Relaxed structures from a DFT study of these cases:
- the Mo-H pair (Mo on Al's site and interstitial H) in Al (Fm-3m); 108-site supercell
- Mo on Al's site in Al (Fm-3m); 108-site supercell
- interstitial H in Al (Fm-3m); 108-site supercell

They can include metastable forms, forms that only their symmetry keeps from distorting, and reference structures, such as a clean host or a free molecule. Many lattices were held, and may come from another functional. Learned potentials proposed many of the starting structures, and made any amorphous part.

A supercell with Mo in place of Al (107 Al and 1 Mo atoms), relaxed in r2SCAN:
108
Lattice="0 0 11.9621 11.9621 0 0 0 11.9621 0" pbc="T T T"
Al 0.03 0 0
Al 3.958 0 0
Mo 7.975 0 0
Al 1.994 1.994 0
Al 6.01 1.965 0
Al 9.94 1.965 0
Al 0.007 3.994 0
Al 3.98 3.994 0
Al 7.975 4.017 0
Al 1.994 5.981 0
Al 5.98 5.981 0
Al 9.969 5.981 0
Al 7.975 7.945 0
Al 0.007 7.968 0
Al 3.98 7.968 0
Al 1.994 9.968 0
Al 6.01 9.997 0
Al 9.94 9.997 0
Al 1.994 0 1.994
Al 6.01 0 1.965
Al 9.94 0 1.965
Al 3.998 1.978 1.978
Al 7.975 1.965 1.965
Al 11.952 1.978 1.978
Al 1.994 3.994 2.001
Al 5.996 3.977 1.978
Al 9.953 3.977 1.978
Al 0.006 5.981 2.001
Al 3.981 5.981 2.001
Al 7.975 5.981 1.994
Al 1.994 7.969 2.001
Al 5.996 7.985 1.978
Al 9.953 7.985 1.978
Al 3.998 9.984 1.978
Al 7.975 9.997 1.965
Al 11.952 9.984 1.978
Al 0.007 0 3.994
Al 3.98 0 3.994
Al 7.975 0 4.017
Al 1.994 2.001 3.994
Al 5.996 1.978 3.977
Al 9.953 1.978 3.977
Al 0.001 3.989 3.989
Al 3.986 3.989 3.989
Al 7.975 3.994 3.994
Al 1.994 5.981 3.993
Al 5.974 5.981 3.994
Al 9.976 5.981 3.994
Al 0.001 7.973 3.989
Al 3.986 7.973 3.989
Al 7.975 7.968 3.994
Al 1.994 9.961 3.994
Al 5.996 9.984 3.977
Al 9.953 9.984 3.977
Al 1.994 0 5.981
Al 5.98 0 5.981
Al 9.969 0 5.981
Al 0.006 2.001 5.981
Al 3.981 2.001 5.981
Al 7.975 1.994 5.981
Al 1.994 3.993 5.981
Al 5.974 3.994 5.981
Al 9.976 3.994 5.981
Al 0.006 5.981 5.981
Al 3.981 5.981 5.981
Al 7.975 5.981 5.981
Al 1.994 7.969 5.981
Al 5.974 7.969 5.981
Al 9.976 7.969 5.981
Al 0.006 9.961 5.981
Al 3.981 9.961 5.981
Al 7.975 9.968 5.981
Al 7.975 0 7.945
Al 0.007 0 7.968
Al 3.98 0 7.968
Al 1.994 2.001 7.969
Al 5.996 1.978 7.985
Al 9.953 1.978 7.985
Al 0.001 3.989 7.973
Al 3.986 3.989 7.973
Al 7.975 3.994 7.968
Al 1.994 5.981 7.969
Al 5.974 5.981 7.969
Al 9.976 5.981 7.969
Al 0.001 7.973 7.973
Al 3.986 7.973 7.973
Al 7.975 7.968 7.968
Al 1.994 9.961 7.969
Al 5.996 9.984 7.985
Al 9.953 9.984 7.985
Al 1.994 0 9.968
Al 6.01 0 9.997
Al 9.94 0 9.997
Al 3.998 1.978 9.984
Al 7.975 1.965 9.997
Al 11.952 1.978 9.984
Al 1.994 3.994 9.961
Al 5.996 3.977 9.984
Al 9.953 3.977 9.984
Al 0.006 5.981 9.961
Al 3.981 5.981 9.961
Al 7.975 5.981 9.968
Al 1.994 7.969 9.961
Al 5.996 7.985 9.984
Al 9.953 7.985 9.984
Al 3.998 9.984 9.984
Al 7.975 9.997 9.997
Al 11.952 9.984 9.984

A supercell with Mo in place of Al and interstitial H (107 Al, 1 H and 1 Mo atoms), relaxed in r2SCAN:
109
Lattice="0 0 11.9621 11.9621 0 0 0 11.9621 0" pbc="T T T"
Al 0.033 0 0
Al 3.964 -0.001 0.001
Al 1.994 1.994 0
Al 6.006 1.973 -0.001
Al 3.98 3.999 -0.001
Al 7.975 4.02 0
Al 9.969 5.981 0
Al 0.012 7.967 -0.001
Al 7.974 7.951 0.001
Al 9.948 9.993 -0.001
H 6.953 10.94 1.022
Al 1.997 0.002 1.993
Al 9.948 0.001 1.969
Al 5.93 0.102 2.045
Al 3.972 2.012 1.985
Al 7.976 1.973 1.969
Al 11.953 1.98 1.979
Al 1.989 4.001 2.001
Al 5.997 3.982 1.978
Al 9.955 3.978 1.979
Al 0.014 5.977 2.001
Al 3.985 5.985 2
Al 7.977 5.984 1.993
Al 1.998 7.973 2
Al 6.006 8.001 1.968
Al 9.986 7.959 1.985
Al 8.076 9.917 2.045
Al 4.013 9.994 1.968
Al 11.957 9.984 1.978
Al 0.012 0.001 3.995
Al 3.957 0.011 4.018
Al 7.974 -0.001 4.011
Al 1.985 2.008 3.998
Al 5.99 2.012 4.003
Al 9.953 1.978 3.976
Al 0.001 3.988 3.989
Al 3.981 3.999 3.994
Al 7.976 3.999 3.995
Al 1.995 5.982 3.992
Al 5.975 5.985 3.989
Al 9.983 5.973 3.998
Al 7.985 7.944 4.018
Al 0.012 7.968 3.994
Al 3.995 7.982 3.98
Al 1.998 9.962 3.989
Al 6.006 9.994 3.961
Al 9.986 9.977 4.003
Al 1.987 0.002 5.988
Al 5.981 0.002 5.978
Al 9.969 0 5.981
Al 0.003 2 5.983
Al 3.977 2.008 5.989
Al 7.975 1.994 5.981
Al 1.993 3.993 5.982
Al 5.974 4.001 5.986
Al 9.974 3.991 5.983
Al 0.006 5.98 5.982
Al 3.983 5.982 5.98
Al 7.977 5.975 5.988
Al 1.995 7.97 5.98
Al 5.975 7.973 5.977
Al 9.983 7.964 5.989
Al 0.014 9.961 5.986
Al 3.985 9.962 5.977
Al 7.977 9.969 5.978
Al 7.975 0 7.942
Al 0.005 0.002 7.97
Al 3.98 0.001 7.963
Al 1.992 2 7.972
Al 5.996 1.98 7.984
Al 9.954 1.979 7.986
Al 0.002 3.989 7.973
Al 3.986 3.988 7.974
Al 7.976 3.992 7.97
Al 1.993 5.98 7.969
Al 5.974 5.977 7.961
Al 9.974 5.979 7.972
Al 0.001 7.973 7.974
Al 3.981 7.968 7.963
Al 7.976 7.967 7.963
Al 1.989 9.961 7.961
Al 5.997 9.984 7.98
Al 9.955 9.983 7.984
Al 1.994 0 9.968
Al 6.006 0.001 9.989
Al 9.94 0.001 9.996
Al 3.998 1.978 9.984
Al 7.976 1.966 9.996
Al 11.95 1.979 9.983
Al 1.992 3.991 9.963
Al 5.996 3.978 9.982
Al 9.954 3.976 9.983
Al 0.003 5.979 9.963
Al 3.977 5.973 9.954
Al 7.975 5.981 9.968
Al 1.985 7.964 9.954
Al 5.99 7.959 9.951
Al 9.953 7.986 9.984
Al 3.972 9.977 9.951
Al 7.976 9.993 9.989
Al 11.953 9.983 9.982
Al 5.93 9.917 11.86
Mo 7.977 0.002 11.96
Al 9.94 1.966 11.961
Al 0.005 3.992 11.961
Al 1.987 5.975 11.96
Al 5.981 5.984 11.96
Al 3.957 7.944 11.951
Al 1.997 9.969 11.96

A supercell with Mo in place of Al and interstitial H (107 Al, 1 H and 1 Mo atoms), relaxed in r2SCAN:
109
Lattice="0 0 11.9621 11.9621 0 0 0 11.9621 0" pbc="T T T"
Al 1.995 1.995 0
Al 5.991 1.963 0.022
Al 9.936 1.962 0.001
Al 3.976 3.997 0.002
Al 7.97 4.032 0.014
Al 5.975 5.984 0.004
Al 9.969 5.982 0
Al 7.973 7.943 0
Al 0.01 7.964 0.002
Al 1.997 9.963 0.004
Al 6.011 9.999 0
Al 9.938 9.979 0.022
Al 0.045 11.958 0.014
Al 3.956 11.961 0
Mo 7.972 11.96 0.007
Al 9.937 0 1.966
Al 3.994 1.978 1.982
Al 7.975 1.963 1.966
Al 11.952 1.978 1.977
Al 1.996 3.992 1.999
Al 5.991 3.979 1.984
Al 9.953 3.978 1.977
Al 0.004 5.983 1.999
Al 3.98 5.984 2.003
Al 7.973 5.983 1.998
Al 1.997 7.968 2.003
Al 5.996 7.985 1.979
Al 9.953 7.982 1.982
Al 3.997 9.984 1.979
Al 7.971 9.995 1.97
Al 11.954 9.979 1.984
Al 1.995 11.96 1.998
Al 6.008 11.959 1.97
Al 0.005 -0.001 3.995
Al 2.001 2.002 3.986
Al 5.997 1.978 3.981
Al 9.952 1.977 3.977
Al 0.007 3.994 3.977
Al 3.988 3.988 3.986
Al 7.974 3.993 3.995
Al 1.996 5.983 3.989
Al 5.974 5.98 3.992
Al 9.976 5.989 3.986
Al 0 7.976 3.986
Al 3.985 7.973 3.983
Al 7.973 7.96 3.99
Al 1.993 9.962 3.992
Al 5.988 9.975 3.969
Al 9.952 9.984 3.981
Al 3.973 11.961 3.99
Al 7.973 11.96 4.019
Al 1.991 0.001 5.983
Al 9.963 0.006 5.988
Al 0.035 2.012 5.953
Al 3.984 2 5.982
Al 7.981 1.989 5.988
Al 2.005 4 5.973
Al 5.98 3.988 5.984
Al 9.987 4.022 5.953
Al 0.012 5.993 5.973
Al 3.984 5.982 5.98
Al 7.976 5.979 5.983
Al 1.994 7.971 5.98
Al 5.969 7.959 5.977
Al 9.974 7.971 5.982
Al 7.967 9.94 5.961
Al 0.001 9.967 5.984
Al 3.972 9.956 5.977
Al 5.953 11.955 5.961
Al 10.051 2.076 7.902
Al 7.9 11.887 7.877
Al 3.98 0 7.97
Al 11.961 0.009 7.973
Al 1.997 2.003 7.969
Al 6.003 1.975 7.99
Al 0.031 4.018 7.965
Al 3.991 3.987 7.976
Al 7.984 3.986 7.973
Al 2.001 5.988 7.97
Al 5.977 5.977 7.972
Al 9.977 5.984 7.969
Al 0 7.978 7.976
Al 3.982 7.969 7.974
Al 7.975 7.968 7.97
Al 1.989 9.964 7.972
Al 5.97 9.957 7.981
Al 9.95 9.99 7.99
H 8.979 1.005 8.887
Al 1.994 0 9.968
Al 6.017 0.001 9.997
Al 3.999 1.978 9.985
Al 11.948 1.976 9.978
Al 1.995 3.991 9.962
Al 5.985 3.986 9.99
Al 9.951 3.973 9.978
Al 0.004 5.983 9.962
Al 3.98 5.982 9.963
Al 7.975 5.981 9.968
Al 1.995 7.968 9.963
Al 5.997 7.984 9.985
Al 9.953 7.987 9.985
Al 3.996 9.985 9.985
Al 7.976 10.004 9.997
Al 11.96 9.972 9.99
Al 7.931 2.002 10.068
Al 9.977 11.918 10.068
Al 0.003 3.99 11.956
Al 1.993 5.981 11.96
Al 3.98 7.968 11.961

A supercell with Mo in place of Al and interstitial H (107 Al, 1 H and 1 Mo atoms), relaxed in r2SCAN:
109
Lattice="0 0 11.9621 11.9621 0 0 0 11.9621 0" pbc="T T T"
Al 0.032 0.001 0
Mo 7.993 0.017 0.018
Al 6.019 1.988 0.024
Al 9.95 1.972 0.009
Al 7.981 4.027 0.007
Al 1.988 5.973 0.004
Al 5.98 5.983 0
Al 3.973 7.944 0.022
Al 11.961 7.965 0.002
Al 1.974 9.962 0.022
Al 9.939 10.001 0.002
Al 1.997 0 1.993
Al 6.013 0.002 1.966
Al 9.946 0.005 1.971
Al 4 1.977 1.976
Al 7.984 1.972 1.975
Al 11.955 1.98 1.979
Al 1.994 3.992 1.999
Al 5.997 3.983 1.983
Al 9.958 3.982 1.983
Al 0.003 5.978 2
Al 3.982 5.975 2.006
Al 7.973 5.984 1.994
Al 1.989 7.965 2.008
Al 5.997 7.988 1.977
Al 9.955 7.987 1.98
Al 4 9.983 1.978
Al 7.977 10.001 1.964
Al 11.948 9.982 1.983
Al -0.001 0 3.987
Al 3.981 0 3.993
Al 7.975 0.001 4.019
Al 1.989 2.005 3.986
Al 5.996 1.978 3.978
Al 9.954 1.98 3.98
Al 3.987 3.991 3.984
Al 7.973 3.992 3.993
Al 11.96 3.99 3.985
Al 1.995 5.98 3.991
Al 5.975 5.976 3.989
Al 9.975 5.978 3.99
Al 0 7.976 3.987
Al 3.989 7.974 3.989
Al 7.977 7.965 3.986
Al 1.995 9.962 3.994
Al 5.996 9.984 3.977
Al 9.958 9.982 3.973
Al 1.971 0.004 5.958
Al 9.967 0 5.984
Al 3.977 2.019 5.96
Al 7.969 1.99 5.987
Al 11.96 2.005 5.976
Al 1.991 3.997 5.978
Al 5.975 3.991 5.983
Al 9.974 3.992 5.982
Al 0.003 5.98 5.983
Al 3.983 5.981 5.983
Al 7.979 5.973 5.976
Al 1.997 7.972 5.985
Al 5.978 7.95 5.961
Al 9.983 7.965 5.976
Al 0.006 9.962 5.982
Al 3.986 9.962 5.983
Al 7.997 9.962 5.962
Al 5.975 11.956 5.985
Al 3.906 0.059 7.894
Al 6.063 9.911 7.918
Al 0.005 0 7.969
Al 1.973 2.019 7.965
Al 5.992 1.97 7.991
Al 9.951 1.977 7.988
Al 3.989 3.985 7.976
Al 7.973 3.994 7.967
Al 11.959 3.991 7.974
Al 1.995 5.981 7.97
Al 5.974 5.982 7.97
Al 9.981 5.975 7.969
Al 7.997 7.944 7.96
Al 0.001 7.974 7.976
Al 3.99 7.979 7.977
Al 1.996 9.962 7.973
Al 9.952 9.983 7.987
Al 7.969 11.957 7.951
H 5.002 10.98 8.989
Al 9.94 0.002 10
Al 4.004 1.97 9.979
Al 7.999 1.988 10.006
Al 11.953 1.978 9.983
Al 1.996 3.991 9.962
Al 5.996 3.976 9.984
Al 9.958 3.983 9.985
Al 0.002 5.976 9.963
Al 3.983 5.982 9.961
Al 7.975 5.983 9.967
Al 1.973 7.95 9.966
Al 5.992 7.995 9.979
Al 9.952 7.988 9.984
Al 7.972 10.004 9.998
Al 11.952 9.984 9.984
Al 1.998 11.956 9.963
Al 6.071 0.075 10.059
Al 3.93 9.911 10.051
Al 1.999 1.99 11.957
Al 0.005 3.992 11.96
Al 3.98 3.994 11.96
Al 9.969 5.984 11.96
Al 7.972 7.953 11.959
Al 6.01 10.004 11.96
Al 3.963 11.957 11.956

A supercell with Mo in place of Al and interstitial H (107 Al, 1 H and 1 Mo atoms), relaxed in r2SCAN:
109
Lattice="0 0 11.9621 11.9621 0 0 0 11.9621 0" pbc="T T T"
Al 0.078 0 0
Al 3.969 0 0
Mo 7.99 0 0
H 9.743 0 0
Al 1.998 2 0
Al 6.009 1.971 0
Al 9.94 2.029 0
Al 0.016 4.006 0
Al 3.98 3.998 0
Al 7.968 4.026 0
Al 1.997 5.981 0
Al 5.975 5.981 0
Al 9.968 5.981 0
Al 7.968 7.936 0
Al 0.016 7.956 0
Al 3.98 7.964 0
Al 9.94 9.933 0
Al 1.998 9.963 0
Al 6.009 9.991 0
Al 1.998 0 2
Al 6.009 0 1.971
Al 9.94 0 2.029
Al 3.998 1.98 1.98
Al 7.975 1.972 1.972
Al 11.941 1.975 1.975
Al 1.995 3.992 2.003
Al 5.994 3.979 1.983
Al 9.954 3.984 1.985
Al 0.005 5.981 2.003
Al 3.978 5.981 2.004
Al 7.973 5.981 1.996
Al 1.995 7.97 2.003
Al 5.994 7.983 1.983
Al 9.954 7.978 1.985
Al 3.998 9.982 1.98
Al 7.975 9.99 1.972
Al 11.941 9.987 1.975
Al 0.016 0 4.006
Al 3.98 0 3.998
Al 7.968 0 4.026
Al 1.995 2.003 3.992
Al 5.994 1.983 3.979
Al 9.954 1.985 3.984
Al 0.001 3.987 3.987
Al 3.986 3.987 3.987
Al 7.974 3.997 3.997
Al 1.994 5.981 3.995
Al 5.972 5.981 3.994
Al 9.976 5.981 3.996
Al 0.001 7.975 3.987
Al 3.986 7.975 3.987
Al 7.974 7.965 3.997
Al 1.995 9.96 3.992
Al 5.994 9.98 3.979
Al 9.954 9.977 3.984
Al 1.997 0 5.981
Al 5.975 0 5.981
Al 9.968 0 5.981
Al 0.005 2.003 5.981
Al 3.978 2.004 5.981
Al 7.973 1.996 5.981
Al 1.994 3.995 5.981
Al 5.972 3.994 5.981
Al 9.976 3.996 5.981
Al 0.011 5.981 5.981
Al 3.981 5.981 5.981
Al 7.974 5.981 5.981
Al 1.994 7.967 5.981
Al 5.972 7.968 5.981
Al 9.976 7.966 5.981
Al 0.005 9.959 5.981
Al 3.978 9.958 5.981
Al 7.973 9.966 5.981
Al 7.968 0 7.936
Al 0.016 0 7.956
Al 3.98 0 7.964
Al 1.995 2.003 7.97
Al 5.994 1.983 7.983
Al 9.954 1.985 7.978
Al 0.001 3.987 7.975
Al 3.986 3.987 7.975
Al 7.974 3.997 7.965
Al 1.994 5.981 7.967
Al 5.972 5.981 7.968
Al 9.976 5.981 7.966
Al 0.001 7.975 7.975
Al 3.986 7.975 7.975
Al 7.974 7.965 7.965
Al 1.995 9.96 7.97
Al 5.994 9.98 7.983
Al 9.954 9.977 7.978
Al 9.94 0 9.933
Al 1.998 0 9.963
Al 6.009 0 9.991
Al 3.998 1.98 9.982
Al 7.975 1.972 9.99
Al 11.941 1.975 9.987
Al 1.995 3.992 9.96
Al 5.994 3.979 9.98
Al 9.954 3.984 9.977
Al 0.005 5.981 9.959
Al 3.978 5.981 9.958
Al 7.973 5.981 9.966
Al 1.995 7.97 9.96
Al 5.994 7.983 9.98
Al 9.954 7.978 9.977
Al 3.998 9.982 9.982
Al 7.975 9.99 9.99
Al 11.941 9.987 9.987
